Relaxed point defects in Sr3MoO6 (R-3)

Each is one defect in a periodic cell, named by the atoms that it adds and removes. Nearby atoms may have rearranged, and its site needn't be the most stable one. Unless it was free, the lattice is the bulk crystal's, which may come from another functional.

One interstitial H atom (HMo16O96Sr48, charge +1), relaxed in r2SCAN:
161
Lattice="9.818 5.6684 7.6325 -9.818 5.6684 7.6325 0 -11.3368 7.6325" pbc="T T T"
Mo -4.886 2.831 3.814
Mo 4.914 2.84 3.823
H -1.498 1.054 4.188
O -0.749 1.568 4.523
O -0.984 -1.231 4.697
O 1.554 -0.24 4.71
O 3.339 3.056 4.937
O 0.96 -4.431 4.956
O -4.272 1.377 4.95
Sr 0.888 3.41 5.209
Sr 2.515 -2.541 5.266
Sr -3.424 -0.922 5.311
Mo 0.059 -0.163 5.89
Sr -0.944 -3.467 6.198
Sr 3.409 0.912 6.168
Sr -2.51 2.55 6.246
O -3.356 -3.073 6.514
O 4.307 -1.379 6.509
O -0.966 4.434 6.495
O 0.919 1.303 6.727
O -1.574 0.236 6.785
O 0.634 -1.571 6.883
Mo 4.914 -2.833 7.643
Mo -9.804 5.645 7.631
Mo -0.001 5.665 7.633
O -0.991 -6.871 8.397
O 1.617 -5.859 8.475
O -0.596 -4.121 8.5
O -5.882 1.558 8.478
O 3.911 1.56 8.468
O -3.291 2.629 8.517
O 6.514 2.624 8.479
O -5.528 4.332 8.484
O 4.296 4.335 8.486
O 1.003 -10.111 8.739
O -3.941 -1.595 8.748
O -4.324 -4.287 8.775
O 3.36 -2.62 8.771
O 5.876 -1.597 8.76
O -9.221 4.211 8.774
O 0.584 4.218 8.768
O -1.552 5.882 8.757
O 8.284 5.872 8.783
Sr 2.496 -8.154 9.088
Sr -3.391 -6.542 9.084
Sr 7.372 0.349 9.104
Sr -2.464 0.358 9.13
Sr -8.286 1.946 9.088
Sr 1.525 1.964 9.095
Sr -3.986 6.21 9.102
Sr 5.843 6.201 9.1
Sr 0.947 -2.331 9.235
Mo 0.012 -5.645 9.528
Mo 4.909 2.837 9.546
Mo -4.913 2.842 9.56
Sr -0.911 -8.939 9.741
Sr 3.405 -4.787 9.995
Sr -2.467 -3.169 9.989
Sr -5.828 -0.541 9.987
Sr 3.984 -0.533 9.981
Sr -1.522 3.736 10.01
Sr 8.292 3.711 9.985
Sr -7.371 5.325 9.998
Sr 2.451 5.325 9.989
O -3.332 -8.724 10.316
O 4.333 -7.049 10.324
O -0.972 -1.221 10.321
O -8.259 -0.213 10.321
O 1.551 -0.192 10.313
O -0.586 1.466 10.317
O 9.241 1.457 10.322
O -5.873 7.264 10.336
O 3.964 7.261 10.334
O 0.611 -7.182 10.546
O -1.592 -5.459 10.592
O 1.002 -4.406 10.637
O -4.305 1.34 10.627
O 5.521 1.337 10.604
O 3.301 3.048 10.609
O -6.526 3.052 10.613
O -3.934 4.124 10.626
O 5.905 4.113 10.624
Mo -9.808 -0.004 11.438
Mo -0.001 0.018 11.453
O -5.898 -4.12 12.297
O 3.915 -4.125 12.302
O 6.505 -3.058 12.28
O -3.301 -3.048 12.291
O -5.519 -1.339 12.292
O 4.284 -1.345 12.289
O -0.988 4.385 12.307
O 1.609 5.453 12.294
O -0.614 7.161 12.29
O 0.594 -1.458 12.549
O -3.939 -7.262 12.584
O 5.868 -7.268 12.589
O -9.226 -1.45 12.57
O -1.549 0.225 12.578
O 8.256 0.216 12.557
O 0.961 1.236 12.585
O -4.325 7.055 12.593
O 3.38 8.707 12.577
Sr -2.447 -5.314 12.906
Sr 7.369 -5.321 12.92
Sr -8.294 -3.722 12.927
Sr 1.535 -3.724 12.948
Sr -3.98 0.531 12.932
Sr 5.817 0.531 12.908
Sr 2.453 3.181 12.919
Sr -3.38 4.788 12.933
Sr 0.935 9.028 12.903
Mo -4.905 -2.838 13.359
Mo 4.906 -2.84 13.358
Mo 0.005 5.669 13.365
Sr 8.275 -1.948 13.745
Sr -5.832 -6.208 13.8
Sr 3.979 -6.212 13.809
Sr -1.52 -1.948 13.797
Sr -7.362 -0.357 13.799
Sr 2.445 -0.353 13.804
Sr -0.926 2.301 13.811
Sr 3.392 6.553 13.797
Sr -2.451 8.153 13.8
O -8.27 -5.9 14.125
O 1.542 -5.911 14.122
O -0.587 -4.217 14.142
O -5.867 1.591 14.145
O 3.94 1.594 14.146
O -3.36 2.622 14.143
O 4.311 4.277 14.147
O -0.957 10.098 14.139
O 9.222 -4.206 14.178
O -4.291 -4.335 14.425
O 5.53 -4.331 14.427
O -6.513 -2.619 14.422
O 3.307 -2.62 14.433
O -3.916 -1.559 14.43
O 5.9 -1.553 14.417
O 0.622 4.173 14.432
O -1.597 5.89 14.434
O 0.999 6.954 14.422
Mo 4.897 2.82 15.278
O -0.983 -1.285 16.107
O 1.613 -0.217 16.114
O -0.611 1.493 16.11
O 0.976 -4.436 16.377
O -4.315 1.38 16.393
O 3.361 3.044 16.408
Sr 2.47 -2.489 16.742
Sr -3.371 -0.89 16.733
Sr 0.928 3.364 16.736
Mo 0.005 -0.004 17.178
Sr -0.918 -3.376 17.611
Sr 3.379 0.878 17.631
Sr -2.453 2.48 17.612
O -3.355 -3.056 17.966
O 4.342 -1.388 17.958
O -0.958 4.432 17.953
O 0.624 -1.506 18.239
O -1.6 0.21 18.245
O 0.989 1.278 18.25
